Relaxed surfaces of CTa2As2 (P-3m1)

Miller indices refer to the conventional cell with roughly a = 3.2 Å, c = 8.1 Å. A slab's termination, or an adsorbate's site, needn't be the most stable one. Unless it was free, the lattice is the bulk crystal's, which may come from another functional.

A (0001) slab (4 As, 2 C and 4 Ta atoms), relaxed in r2SCAN:
10
Lattice="3.1963 0 0 -1.5982 2.7681 0 0 0 31.1037" pbc="T T F"
As 0 1.845 7.446
Ta 1.598 0.923 9.43
C 0 0 10.627
Ta 0 1.845 11.825
As 1.598 0.923 13.81
As 0 1.845 17.294
Ta 1.598 0.923 19.278
C 0 0 20.477
Ta 0 1.845 21.674
As 1.598 0.923 23.658
